Relaxed surfaces of Mo4S8BBr3 (P-6)

Miller indices refer to the conventional cell with roughly a = 6.3 Å, c = 10.1 Å. A slab's termination, or an adsorbate's site, needn't be the most stable one. Unless it was free, the lattice is the bulk crystal's, which may come from another functional.

A (0001) slab (2 B, 6 Br, 8 Mo and 16 S atoms), relaxed in r2SCAN+rVV10 with the first 12 atoms held:
32
Lattice="6.3474 0 0 -3.1737 5.497 0 0 0 31.0346" pbc="T T F"
Mo -0.007 1.834 12.256
Mo 3.174 1.832 12.256
Mo -1.582 4.586 12.256
Mo 1.588 4.574 12.256
S 0 0 13.809
S 3.184 0 13.812
S 1.582 2.74 13.812
S -1.592 2.757 13.812
B 0 0 17.223
Br -0.932 1.655 17.223
Br 2.206 3.863 17.223
Br -1.274 5.476 17.223
B 0 0 7.255
Br -0.938 1.652 7.251
Br 2.213 3.858 7.251
Br -1.274 5.484 7.251
S 0 0 10.703
S 3.183 0 10.7
S 1.582 2.74 10.7
S -1.592 2.757 10.7
S 0 0 20.646
S 3.181 0 20.644
S 1.583 2.742 20.644
S -1.59 2.755 20.644
Mo -0.003 1.833 22.199
Mo 3.174 1.832 22.2
Mo -1.584 4.583 22.199
Mo 1.588 4.578 22.199
S 0 0 23.754
S 3.177 0 23.755
S 1.585 2.746 23.755
S -1.588 2.751 23.755
